Relaxed structures: Fm-3m CeO2(111) on P63/mmc BN(0001)

3 cells of CeO2(111) on 7 of BN(0001), with [1-21] along [5-4-10]; the film is strained by −0.3% and −0.3% in the plane and +0.5% along its normal. The learned potential PET-MAD placed the film on the substrate, for up to three pairs of terminations. DFT then relaxed up to 6 Å on each side of the interface, with the rest of the substrate held and the rest of the film rigid, and the same atoms of each slab alone.

The strained slab of Fm-3m CeO2(111) alone (18 Ce and 36 O atoms), relaxed in r2SCAN+rVV10:
54
Lattice="-1.2511 6.5011 0 -5.0046 -4.3341 0 0 0 30.24" pbc="T T F"
O -5.004 -2.848 6.514
O -3.753 0.764 6.514
O -2.502 4.376 6.515
Ce -3.336 -1.402 7.282
Ce -5.838 1.487 7.282
Ce -2.085 2.209 7.282
O -5.421 -0.68 8.075
O -1.668 0.042 8.075
O -4.17 2.931 8.075
O -3.336 -1.403 9.6
O -5.838 1.487 9.6
O -2.085 2.209 9.6
Ce -5.421 -0.68 10.401
Ce -1.668 0.042 10.401
Ce -4.17 2.931 10.401
O -5.004 -2.847 11.189
O -3.753 0.764 11.189
O -2.502 4.376 11.189
O -5.421 -0.681 12.758
O -1.668 0.042 12.758
O -4.17 2.931 12.758
Ce -5.004 -2.848 13.545
Ce -3.753 0.764 13.545
Ce -2.502 4.376 13.545
O -3.336 -1.403 14.332
O -5.838 1.486 14.332
O -2.085 2.208 14.332
O -5.004 -2.848 15.906
O -3.753 0.764 15.906
O -2.502 4.376 15.906
Ce -3.336 -1.403 16.693
Ce -5.838 1.486 16.693
Ce -2.085 2.208 16.693
O -5.421 -0.681 17.48
O -1.668 0.042 17.48
O -4.17 2.931 17.48
O -3.335 -1.403 19.045
O -5.838 1.486 19.045
O -2.084 2.209 19.045
Ce -5.423 -0.677 19.824
Ce -1.669 0.045 19.824
Ce -4.172 2.934 19.824
O -5.005 -2.847 20.625
O -3.754 0.764 20.625
O -2.503 4.376 20.625
O -5.422 -0.681 22.152
O -1.669 0.041 22.152
O -4.171 2.93 22.152
Ce -5.004 -2.847 22.954
Ce -3.753 0.764 22.954
Ce -2.502 4.376 22.954
O -3.339 -1.405 23.717
O -5.841 1.485 23.717
O -2.088 2.207 23.717
